Relaxed structures: SrGaAlSe4

Films of SrGaAlSe4 with (100) faces were cut to different thicknesses. Each has the bulk's composition, and bare surfaces. Indices refer to the conventional cell of the ordered crystal (P4/nbm). The in-plane lattice was held at the bulk's, and all atoms relaxed.

SrGaAlSe4 (P4/nbm), relaxed in r2SCAN+D3(BJ)-ATM (our DFT code):
{"group": "P4/nbm", "origin": 2, "cell": {"a": 7.744, "c": 6.202}, "sites": [["Al", "2c", 0.25, 0.75, 0], ["Ga", "2d", 0.25, 0.75, 0.5], ["Se", "8m", 0.0818, 0.5818, 0.2465], ["Sr", "2a", 0.25, 0.25, 0]]}

The (100) surface of SrGaAlSe4 (P4/nbm), 3.8 Å film, relaxed in HSE06 (our DFT code):
7
Lattice="7.8091 0 0 0 6.2336 0 0 0 15.6268" pbc="T T F"
Se 6.405 1.527 6.601
Se 1.404 4.706 6.601
Al 0 0 7.813
Sr 3.905 0 7.813
Ga 0 3.117 7.813
Se 1.404 1.527 9.026
Se 6.405 4.706 9.026

The (100) surface of SrGaAlSe4 (P4/nbm), 3.8 Å film, relaxed in PBEsol (GPAW):
7
Lattice="7.6731 0 0 0 6.193 0 0 0 15.6268" pbc="T T F"
Se 6.272 1.519 6.572
Se 1.401 4.674 6.572
Al 0 0 7.813
Sr 3.837 0 7.813
Ga 0 3.096 7.813
Se 1.401 1.519 9.054
Se 6.272 4.674 9.054

The (100) surface of SrGaAlSe4 (P4/nbm), 3.8 Å film, relaxed in r2SCAN (our DFT code):
7
Lattice="7.8072 0 0 0 6.2271 0 0 0 15.6268" pbc="T T F"
Se 6.402 1.53 6.601
Se 1.406 4.697 6.601
Al 0 0 7.813
Sr 3.904 0 7.813
Ga 0 3.114 7.813
Se 1.406 1.53 9.026
Se 6.402 4.697 9.026

The (100) surface of SrGaAlSe4 (P4/nbm), 3.8 Å film, relaxed in r2SCAN+D3(BJ)-ATM (our DFT code):
7
Lattice="7.7432 0 0 0 6.2021 0 0 0 15.6268" pbc="T T F"
Se 6.345 1.526 6.59
Se 1.398 4.676 6.59
Al 0 0 7.813
Sr 3.872 0 7.813
Ga 0 3.101 7.813
Se 1.398 1.526 9.037
Se 6.345 4.676 9.037

The (100) surface of SrGaAlSe4 (P4/nbm), 7.7 Å film, relaxed in HSE06 (our DFT code):
14
Lattice="7.8091 0 0 0 6.2336 0 0 0 19.4613" pbc="T T F"
Se 6.402 1.541 6.407
Se 1.407 4.692 6.407
Al 0 0 7.554
Ga 0 3.117 7.596
Sr 3.905 0 8.06
Se 1.298 1.524 8.921
Se 6.511 4.71 8.921
Se 5.202 1.524 10.541
Se 2.607 4.71 10.541
Sr 0 0 11.401
Al 3.905 0 11.907
Ga 3.905 3.117 11.865
Se 2.498 1.541 13.054
Se 5.312 4.692 13.054

The (100) surface of SrGaAlSe4 (P4/nbm), 7.7 Å film, relaxed in PBEsol (GPAW):
14
Lattice="7.6731 0 0 0 6.193 0 0 0 19.4613" pbc="T T F"
Se 6.275 1.529 6.441
Se 1.398 4.664 6.441
Al 0 0 7.633
Ga 0 3.096 7.669
Sr 3.837 0 8.025
Se 1.313 1.521 9.007
Se 6.36 4.672 9.007
Se 5.149 1.521 10.454
Se 2.524 4.672 10.454
Sr 0 0 11.436
Al 3.837 0 11.828
Ga 3.837 3.096 11.792
Se 2.439 1.529 13.02
Se 5.234 4.664 13.02

The (100) surface of SrGaAlSe4 (P4/nbm), 7.7 Å film, relaxed in r2SCAN (our DFT code):
14
Lattice="7.8072 0 0 0 6.2271 0 0 0 19.4613" pbc="T T F"
Se 6.401 1.543 6.415
Se 1.406 4.685 6.415
Al 0 0 7.566
Ga 0 3.114 7.61
Sr 3.904 0 8.048
Se 1.301 1.527 8.931
Se 6.506 4.7 8.931
Se 5.205 1.527 10.53
Se 2.603 4.7 10.53
Sr 0 0 11.413
Al 3.904 0 11.896
Ga 3.904 3.114 11.852
Se 2.497 1.543 13.046
Se 5.31 4.685 13.046

The (100) surface of SrGaAlSe4 (P4/nbm), 7.7 Å film, relaxed in r2SCAN+D3(BJ)-ATM (our DFT code):
14
Lattice="7.7432 0 0 0 6.2021 0 0 0 19.4613" pbc="T T F"
Se 6.34 1.537 6.426
Se 1.403 4.665 6.426
Al 0 0 7.587
Ga 0 3.101 7.629
Sr 3.872 0 8.032
Se 1.299 1.525 8.952
Se 6.444 4.677 8.952
Se 5.17 1.525 10.509
Se 2.573 4.677 10.509
Sr 0 0 11.43
Ga 3.872 3.101 11.832
Al 3.872 0 11.874
Se 2.469 1.537 13.035
Se 5.274 4.665 13.035

The (100) surface of SrGaAlSe4 (P4/nbm), 11.5 Å film, relaxed in HSE06 (our DFT code):
21
Lattice="7.8091 0 0 0 6.2336 0 0 0 23.2958" pbc="T T F"
Se 6.431 1.542 6.402
Se 1.378 4.692 6.402
Al 0 0 7.59
Ga 0 3.117 7.638
Sr 3.905 0 7.906
Se 1.303 1.512 8.951
Se 6.506 4.721 8.951
Se 5.225 1.535 10.367
Se 2.584 4.699 10.367
Sr 0 0 11.648
Al 3.905 0 11.648
Ga 3.905 3.117 11.648
Se 2.584 1.535 12.928
Se 5.225 4.699 12.928
Se 6.506 1.512 14.345
Se 1.303 4.721 14.345
Sr 3.905 0 15.39
Al 0 0 15.705
Ga 0 3.117 15.658
Se 1.378 1.542 16.894
Se 6.431 4.692 16.894

The (100) surface of SrGaAlSe4 (P4/nbm), 11.5 Å film, relaxed in PBEsol (GPAW):
21
Lattice="7.6731 0 0 0 6.193 0 0 0 23.2958" pbc="T T F"
Se 6.303 1.531 6.457
Se 1.37 4.662 6.457
Al 0 0 7.682
Ga 0 3.096 7.726
Sr 3.837 0 7.934
Se 1.318 1.508 9.053
Se 6.355 4.685 9.053
Se 5.169 1.528 10.346
Se 2.504 4.665 10.346
Sr 0 0 11.648
Al 3.837 0 11.648
Ga 3.837 3.096 11.648
Se 2.504 1.528 12.95
Se 5.169 4.665 12.95
Se 6.355 1.508 14.242
Se 1.318 4.685 14.242
Sr 3.837 0 15.362
Al 0 0 15.614
Ga 0 3.096 15.569
Se 1.37 1.531 16.839
Se 6.303 4.662 16.839

The (100) surface of SrGaAlSe4 (P4/nbm), 11.5 Å film, relaxed in r2SCAN (our DFT code):
21
Lattice="7.8072 0 0 0 6.2271 0 0 0 23.2958" pbc="T T F"
Se 6.429 1.544 6.406
Se 1.378 4.684 6.406
Al 0 0 7.596
Ga 0 3.114 7.646
Sr 3.904 0 7.901
Se 1.304 1.515 8.957
Se 6.503 4.712 8.957
Se 5.225 1.537 10.366
Se 2.582 4.69 10.366
Sr 0 0 11.648
Al 3.904 0 11.648
Ga 3.904 3.114 11.648
Se 2.582 1.537 12.929
Se 5.225 4.69 12.929
Se 6.503 1.515 14.339
Se 1.304 4.712 14.339
Sr 3.904 0 15.394
Al 0 0 15.7
Ga 0 3.114 15.65
Se 1.378 1.544 16.889
Se 6.429 4.684 16.889

The (100) surface of SrGaAlSe4 (P4/nbm), 11.5 Å film, relaxed in r2SCAN+D3(BJ)-ATM (our DFT code):
21
Lattice="7.7432 0 0 0 6.2021 0 0 0 23.2958" pbc="T T F"
Se 6.369 1.538 6.428
Se 1.375 4.664 6.428
Al 0 0 7.626
Ga 0 3.101 7.674
Sr 3.872 0 7.91
Se 1.302 1.514 8.988
Se 6.442 4.688 8.988
Se 5.192 1.534 10.366
Se 2.551 4.668 10.366
Sr 0 0 11.648
Al 3.872 0 11.648
Ga 3.872 3.101 11.648
Se 2.551 1.534 12.93
Se 5.192 4.668 12.93
Se 6.442 1.514 14.308
Se 1.302 4.688 14.308
Sr 3.872 0 15.386
Ga 0 3.101 15.621
Al 0 0 15.67
Se 1.375 1.538 16.868
Se 6.369 4.664 16.868

The (100) surface of SrGaAlSe4 (P4/nbm), 15.3 Å film, relaxed in HSE06 (our DFT code):
28
Lattice="7.8091 0 0 0 6.2336 0 0 0 27.1303" pbc="T T F"
Se 6.427 1.542 6.363
Se 1.382 4.692 6.363
Al 0 0 7.545
Ga 0 3.117 7.592
Sr 3.905 0 7.891
Se 1.303 1.514 8.906
Se 6.506 4.719 8.906
Se 5.205 1.535 10.353
Se 2.604 4.699 10.353
Sr 0 0 11.541
Al 3.905 0 11.661
Ga 3.905 3.117 11.663
Se 2.588 1.527 12.941
Se 5.222 4.706 12.941
Se 6.492 1.527 14.189
Se 1.317 4.706 14.189
Al 0 0 15.469
Ga 0 3.117 15.467
Sr 3.905 0 15.589
Se 1.3 1.535 16.777
Se 6.509 4.699 16.777
Se 5.207 1.514 18.224
Se 2.602 4.719 18.224
Sr 0 0 19.239
Ga 3.905 3.117 19.538
Al 3.905 0 19.585
Se 2.522 1.542 20.767
Se 5.287 4.692 20.767

The (100) surface of SrGaAlSe4 (P4/nbm), 15.3 Å film, relaxed in PBEsol (GPAW):
28
Lattice="7.6731 0 0 0 6.193 0 0 0 27.1303" pbc="T T F"
Se 6.299 1.531 6.452
Se 1.375 4.662 6.452
Al 0 0 7.671
Ga 0 3.096 7.714
Sr 3.837 0 7.944
Se 1.318 1.511 9.041
Se 6.355 4.682 9.041
Se 5.151 1.529 10.358
Se 2.522 4.664 10.358
Sr 0 0 11.593
Al 3.837 0 11.681
Ga 3.837 3.096 11.685
Se 2.506 1.519 12.984
Se 5.167 4.674 12.984
Se 6.342 1.519 14.147
Se 1.331 4.674 14.147
Al 0 0 15.449
Ga 0 3.096 15.445
Sr 3.837 0 15.538
Se 1.315 1.529 16.773
Se 6.359 4.664 16.773
Se 5.155 1.511 18.089
Se 2.518 4.682 18.089
Sr 0 0 19.186
Ga 3.837 3.096 19.417
Al 3.837 0 19.459
Se 2.462 1.531 20.679
Se 5.211 4.662 20.679

The (100) surface of SrGaAlSe4 (P4/nbm), 15.3 Å film, relaxed in r2SCAN (our DFT code):
28
Lattice="7.8072 0 0 0 6.2271 0 0 0 27.1303" pbc="T T F"
Se 6.425 1.544 6.369
Se 1.382 4.683 6.369
Al 0 0 7.552
Ga 0 3.114 7.601
Sr 3.904 0 7.884
Se 1.305 1.518 8.914
Se 6.503 4.709 8.914
Se 5.206 1.538 10.35
Se 2.601 4.69 10.35
Sr 0 0 11.546
Al 3.904 0 11.657
Ga 3.904 3.114 11.659
Se 2.587 1.53 12.939
Se 5.22 4.697 12.939
Se 6.49 1.53 14.192
Se 1.317 4.697 14.192
Al 0 0 15.473
Ga 0 3.114 15.471
Sr 3.904 0 15.584
Se 1.303 1.538 16.781
Se 6.505 4.69 16.781
Se 5.208 1.518 18.217
Se 2.599 4.709 18.217
Sr 0 0 19.246
Ga 3.904 3.114 19.529
Al 3.904 0 19.578
Se 2.522 1.544 20.762
Se 5.286 4.683 20.762

The (100) surface of SrGaAlSe4 (P4/nbm), 15.3 Å film, relaxed in r2SCAN+D3(BJ)-ATM (our DFT code):
28
Lattice="7.7432 0 0 0 6.2021 0 0 0 27.1303" pbc="T T F"
Se 6.365 1.538 6.406
Se 1.378 4.664 6.406
Al 0 0 7.599
Ga 0 3.101 7.647
Sr 3.872 0 7.905
Se 1.302 1.516 8.961
Se 6.441 4.686 8.961
Se 5.174 1.535 10.362
Se 2.569 4.667 10.362
Sr 0 0 11.568
Al 3.872 0 11.668
Ga 3.872 3.101 11.67
Se 2.556 1.527 12.95
Se 5.188 4.675 12.95
Se 6.427 1.527 14.18
Se 1.316 4.675 14.18
Al 0 0 15.463
Ga 0 3.101 15.46
Sr 3.872 0 15.562
Se 1.302 1.535 16.768
Se 6.441 4.667 16.768
Se 5.174 1.516 18.169
Se 2.57 4.686 18.169
Sr 0 0 19.225
Al 3.872 0 19.531
Ga 3.872 3.101 19.484
Se 2.494 1.538 20.724
Se 5.25 4.664 20.724
